Relaxed point defects in Ti3AlC4 (Pm-3m)

Each is one defect in a periodic cell, named by the atoms that it adds and removes. Nearby atoms may have rearranged, and its site needn't be the most stable one. Unless it was free, the lattice is the bulk crystal's, which may come from another functional.

One interstitial H atom (Al8C32HTi24), relaxed in r2SCAN with the lattice free:
65
Lattice="0.0086 8.6407 -0.0027 0.0086 -0.0027 8.6407 8.6622 8.6466 8.6466" pbc="T T T"
Ti 0.008 2.149 2.146
C 0.014 4.319 2.142
Ti 0.015 6.49 2.147
C 0.018 8.638 2.151
H 2.885 3.769 3.767
C 0.014 2.145 4.316
C 2.12 4.341 4.338
C 0.03 6.479 4.313
Ti 2.183 6.5 4.312
Al 0.014 8.63 4.318
C 2.186 8.636 4.32
Ti 2.139 10.721 4.329
Ti 0.015 2.15 6.487
C 0.03 4.316 6.476
Ti 2.183 4.315 6.497
Ti 0.03 6.476 6.473
C 2.187 6.481 6.479
Ti 4.35 6.488 6.485
C 0.021 8.635 6.477
Ti 2.186 8.635 6.488
C 4.348 8.643 6.477
C 2.185 10.789 6.482
Ti 4.348 10.804 6.472
C 4.356 12.963 6.473
C 0.018 2.154 8.635
Al 0.014 4.321 8.627
C 2.186 4.323 8.633
C 0.021 6.48 8.632
Ti 2.186 6.491 8.632
C 4.348 6.479 8.64
Al 0.02 8.633 8.63
C 2.19 8.639 8.636
Al 4.353 8.645 8.642
C 6.506 8.645 8.642
Ti 2.192 10.789 8.634
C 4.353 10.805 8.639
Ti 6.506 10.803 8.642
Al 4.361 12.961 8.633
C 6.514 12.964 8.641
Ti 6.52 15.127 8.639
Ti 2.139 4.332 10.719
C 2.185 6.485 10.786
Ti 4.348 6.475 10.801
Ti 2.192 8.637 10.787
C 4.353 8.642 10.802
Ti 6.506 8.645 10.8
C 2.183 10.79 10.787
Ti 4.346 10.811 10.808
C 6.513 10.803 10.8
C 4.353 12.963 10.821
Ti 6.523 12.965 10.795
C 6.521 15.126 10.798
C 4.356 6.476 12.96
Al 4.361 8.636 12.958
C 6.514 8.644 12.961
C 4.353 10.823 12.96
Ti 6.523 10.798 12.962
Al 4.551 13.021 13.018
C 6.572 12.967 12.964
Al 8.67 12.956 12.953
Ti 6.539 15.134 12.96
Ti 6.52 8.642 15.124
C 6.521 10.801 15.123
Ti 6.539 12.963 15.131
C 6.53 15.125 15.122

One interstitial Ni atom (Al8C32NiTi24), relaxed in r2SCAN with the lattice free:
65
Lattice="8.6989 0.039 0.039 0.0391 8.6989 0.039 8.777 8.777 8.777" pbc="T T T"
Al 4.384 0.03 0.027
C 2.257 0.05 0.047
C 4.403 2.22 0.031
Ti 6.529 2.199 0.046
C 0.053 2.255 0.047
Al 0.033 4.381 0.027
C 2.223 4.4 0.031
Ti 2.201 6.527 0.046
C 6.545 4.351 0.052
C 4.353 6.543 0.052
Ni 0.736 0.733 0.731
Ti 4.4 2.246 2.243
C 6.557 2.237 2.234
Ti 2.248 4.398 2.243
C 4.394 4.391 2.227
Ti 6.54 4.401 2.241
Ti 4.404 6.538 2.241
C 2.24 6.555 2.234
C 6.559 6.557 2.229
Ti 8.751 6.566 2.235
Ti 6.568 8.748 2.235
C 2.259 2.257 2.254
C 8.736 4.439 2.256
C 4.442 8.733 2.256
C 8.79 8.788 2.33
Ti 8.723 2.4 2.397
Ti 2.403 8.721 2.397
Al 4.42 4.418 4.415
C 6.569 4.405 4.402
Al 8.73 4.425 4.422
C 10.931 4.43 4.427
C 4.407 6.566 4.402
Ti 6.561 6.558 4.387
C 8.756 6.582 4.387
Ti 10.945 6.577 4.437
Al 4.428 8.727 4.422
C 6.584 8.754 4.387
C 4.433 10.928 4.427
Ti 6.579 10.943 4.437
Al 8.771 8.768 4.456
C 10.961 8.772 4.475
C 8.775 10.958 4.475
Ti 10.986 10.984 4.473
Ti 8.751 6.504 6.501
Ti 6.507 8.748 6.501
C 8.742 8.74 6.49
C 6.557 6.554 6.552
C 10.934 6.596 6.593
Ti 13.091 6.597 6.595
Ti 10.939 8.787 6.602
C 13.091 8.793 6.618
C 6.598 10.931 6.593
Ti 8.79 10.937 6.602
C 10.978 10.975 6.63
Ti 13.142 10.982 6.613
Ti 6.6 13.089 6.595
C 8.795 13.089 6.618
Ti 10.984 13.139 6.613
C 13.145 13.143 6.641
Al 8.322 8.319 8.316
C 15.194 8.779 8.776
Ti 11.141 11.138 8.796
Al 13.166 13.163 8.802
C 8.781 15.192 8.776
Ti 15.245 15.242 8.823

One interstitial F atom (Al8C32FTi24), relaxed in r2SCAN with the lattice free:
65
Lattice="8.6796 0.0132 0.0132 0.0132 8.6914 0.0471 8.706 8.7517 8.7517" pbc="T T T"
Al 8.695 0.033 0.03
Al 8.698 4.326 0.107
C 0.05 6.486 0.05
Ti 2.233 4.315 2.017
C 2.219 2.136 2.133
Ti 4.37 2.134 2.131
C 6.535 2.143 2.14
Ti 8.734 2.108 2.105
Ti 6.489 4.328 2.121
C 8.76 4.334 2.145
Ti 8.745 6.504 2.143
Ti 2.235 8.664 2.148
C 4.352 4.326 2.17
C 2.236 6.509 2.188
Ti 4.379 6.512 2.171
C 6.546 6.504 2.188
C 4.396 8.675 2.2
Ti 6.558 8.664 2.19
C 8.739 8.654 2.23
Al 8.38 4 3.997
Al 4.5 4.316 4.313
C 6.499 4.33 4.327
F 11.089 4.328 4.326
C 8.816 6.314 4.437
C 4.379 6.49 4.357
Ti 6.478 6.527 4.368
Ti 11.013 6.71 4.399
Al 4.433 8.7 4.354
C 6.589 8.662 4.374
C 10.892 8.689 4.387
Al 8.711 8.801 4.37
Ti 10.926 10.725 4.373
Ti 6.502 10.815 4.372
C 8.773 10.84 4.378
C 4.366 10.864 4.371
C 8.931 5.33 5.327
C 8.829 13.131 6.358
C 8.742 8.758 6.544
Ti 8.758 10.838 6.548
C 6.559 10.882 6.548
C 13.072 13.064 6.548
C 6.543 6.563 6.56
C 10.969 6.607 6.605
Ti 13.081 6.584 6.581
Ti 6.529 8.719 6.557
Ti 10.964 8.736 6.612
C 13.087 8.73 6.553
C 10.929 10.895 6.566
Ti 13.072 10.878 6.569
Ti 15.17 13.075 6.584
Ti 8.739 6.782 6.779
Ti 11.026 13.094 6.754
C 10.912 8.736 8.733
C 15.263 8.739 8.736
Al 13.114 8.75 8.747
C 8.752 10.925 8.698
Ti 10.928 10.855 8.721
C 13.089 10.908 8.732
Ti 15.251 10.898 8.722
C 10.905 13.081 8.733
C 15.282 13.081 8.719
Al 13.126 13.061 8.757
C 13.101 15.247 8.774
Ti 10.977 15.307 8.78
Ti 15.222 15.264 8.776

One interstitial Fe atom (Al8C32FeTi24, net moment 1.6 μB), relaxed in r2SCAN with the lattice free:
65
Lattice="8.7035 -0.0423 -0.0423 -0.0424 8.7035 0.0424 8.6187 8.7035 8.7035" pbc="T T T"
C 2.13 0.055 0.046
C 4.285 2.209 0.046
Ti 1.995 2.344 0.006
Fe 3.679 0.66 0.651
C 6.512 2.177 2.168
Ti 8.663 2.187 2.178
C 10.788 2.212 2.203
Ti 6.528 4.331 2.169
C 8.669 4.331 2.154
Ti 10.813 4.337 2.178
C 4.326 4.378 2.182
Ti 4.313 6.496 2.157
C 6.503 6.497 2.155
Ti 8.669 6.473 2.169
C 10.823 6.488 2.168
Ti 6.504 8.687 2.157
C 8.622 8.674 2.182
C 4.242 8.758 2.243
Ti 4.325 2.344 2.335
Ti 10.656 8.676 2.335
C 6.498 4.34 4.331
C 10.837 4.331 4.322
Al 8.648 4.352 4.344
C 4.31 6.516 4.31
Ti 6.506 6.494 4.311
C 8.66 6.502 4.331
Ti 10.822 6.473 4.323
C 6.484 8.69 4.31
Al 4.336 4.365 4.356
Al 4.307 8.693 4.369
Al 8.635 8.665 4.356
C 10.81 8.674 4.369
Ti 6.485 10.882 4.365
C 8.627 10.866 4.364
Ti 10.771 10.891 4.371
C 12.987 10.852 4.369
Ti 13.019 6.379 6.371
C 13.028 8.634 6.36
Ti 6.578 8.685 6.413
C 6.513 6.487 6.478
Ti 8.68 6.494 6.485
C 10.836 6.497 6.488
C 8.681 8.69 6.507
Ti 10.834 8.687 6.488
Ti 12.974 10.827 6.488
C 6.461 10.868 6.531
Ti 8.626 10.882 6.506
C 10.781 10.881 6.522
Ti 6.464 13.023 6.527
C 8.618 13.043 6.536
Ti 10.78 13.035 6.506
C 12.971 12.98 6.507
Al 13.506 8.155 8.146
C 15.292 8.634 8.625
Al 8.623 8.693 8.685
Ti 15.165 10.827 8.678
C 17.283 10.852 8.665
Al 12.968 13.039 8.685
C 15.145 12.98 8.681
Al 8.593 13.069 8.698
C 10.767 13.082 8.708
C 12.985 15.073 8.667
Ti 15.24 15.083 8.676
C 8.639 15.22 8.724
Ti 10.792 15.2 8.721

One interstitial O atom (Al8C32OTi24), relaxed in r2SCAN with the lattice free:
65
Lattice="8.6781 0.0156 -0.0187 0.0156 8.6781 -0.0187 8.675 8.675 8.6292" pbc="T T T"
C 0.028 6.546 0.001
C 6.564 8.704 -0.018
O 9.041 9.038 1.506
C 2.216 2.214 2.142
Ti 4.347 2.226 2.135
C 6.511 2.181 2.133
Ti 8.687 2.322 2.145
Ti 2.228 4.345 2.135
C 4.349 4.347 2.134
C 8.674 4.349 2.123
Ti 6.483 4.351 2.128
Ti 8.679 6.369 2.138
C 2.184 6.508 2.133
Ti 4.353 6.481 2.128
C 6.486 6.483 2.137
Ti 2.325 8.685 2.145
C 4.351 8.671 2.123
Ti 6.371 8.676 2.138
C 8.475 8.473 2.519
C 6.505 4.335 4.304
C 10.852 4.357 4.284
C 4.338 6.503 4.304
Ti 6.5 6.497 4.305
C 8.672 6.488 4.302
Ti 10.869 6.507 4.279
Al 4.348 8.679 4.309
C 6.49 8.669 4.302
C 10.862 8.694 4.258
C 4.359 10.85 4.284
Ti 6.51 10.867 4.279
C 8.696 10.86 4.258
Ti 10.882 10.879 4.262
Al 8.697 13.024 4.29
Al 13.034 13.031 4.282
Al 8.687 8.685 4.469
Ti 8.685 6.496 6.448
C 10.859 6.519 6.449
Ti 13.023 6.517 6.448
Ti 6.498 8.682 6.448
C 8.692 8.689 6.427
Ti 10.878 8.692 6.436
C 13.033 8.696 6.436
C 6.522 10.856 6.449
Ti 8.695 10.876 6.436
C 10.873 10.87 6.431
Ti 13.036 10.872 6.429
Ti 6.519 13.02 6.448
C 8.698 13.031 6.436
Ti 10.875 13.033 6.429
C 13.037 13.035 6.425
C 6.511 6.508 6.468
Al 8.674 8.671 8.379
C 10.905 8.697 8.583
Al 13.051 8.694 8.584
C 8.699 10.903 8.583
Ti 10.884 10.882 8.588
C 13.039 10.866 8.593
Ti 15.201 10.867 8.597
Al 8.697 13.048 8.584
C 10.869 13.036 8.593
Al 13.035 13.033 8.573
C 15.2 13.038 8.591
Ti 10.869 15.198 8.597
C 13.041 15.198 8.591
Ti 15.204 15.201 8.593

One interstitial N atom (Al8C32NTi24), relaxed in r2SCAN with the lattice free:
65
Lattice="8.6653 0 0 0 8.6653 0 8.6653 8.6653 8.6886" pbc="T T T"
N 8.677 8.674 1.587
C 2.189 2.187 2.149
C 6.499 2.187 2.149
Ti 8.677 2.324 2.141
C 8.677 4.342 2.149
Ti 8.677 6.359 2.141
C 2.189 6.496 2.149
C 6.499 6.496 2.149
Ti 2.327 8.674 2.141
C 4.344 8.674 2.149
Ti 6.361 8.674 2.141
Ti 4.344 2.215 2.153
Ti 2.218 4.342 2.153
C 4.344 4.342 2.153
Ti 6.47 4.342 2.153
Ti 4.344 6.468 2.153
C 8.677 8.674 2.784
Al 4.344 4.342 4.347
C 6.508 4.342 4.324
Al 8.677 4.342 4.347
C 10.845 4.342 4.324
C 4.344 6.506 4.324
Ti 6.505 6.503 4.322
C 8.677 6.494 4.323
Ti 10.848 6.503 4.322
Al 4.344 8.674 4.347
C 6.497 8.674 4.323
C 10.857 8.674 4.323
C 4.344 10.842 4.324
Ti 6.505 10.846 4.322
Ti 10.848 10.846 4.322
C 8.677 10.854 4.323
Al 8.677 8.674 4.632
C 6.502 6.5 6.498
C 10.851 6.5 6.498
Ti 13.009 6.498 6.492
C 8.677 8.674 6.525
Ti 10.87 8.674 6.505
C 13.009 8.674 6.494
Ti 15.149 8.674 6.505
C 6.502 10.848 6.498
C 10.851 10.848 6.498
Ti 8.677 10.867 6.505
Ti 13.009 10.85 6.492
Ti 6.5 13.007 6.492
C 8.677 13.007 6.494
Ti 10.853 13.007 6.492
C 13.009 13.007 6.492
Ti 8.677 15.146 6.505
Al 8.677 8.674 8.441
Al 13.009 8.674 8.64
Al 8.677 13.007 8.64
Al 13.009 13.007 8.641
C 10.858 8.674 8.672
C 15.161 8.674 8.672
C 13.009 10.845 8.666
C 8.677 10.856 8.672
Ti 10.855 10.852 8.668
Ti 15.164 10.852 8.668
C 10.848 13.007 8.666
C 15.171 13.007 8.666
C 8.677 15.158 8.672
Ti 10.855 15.162 8.668
C 13.009 15.169 8.666
Ti 15.164 15.162 8.668
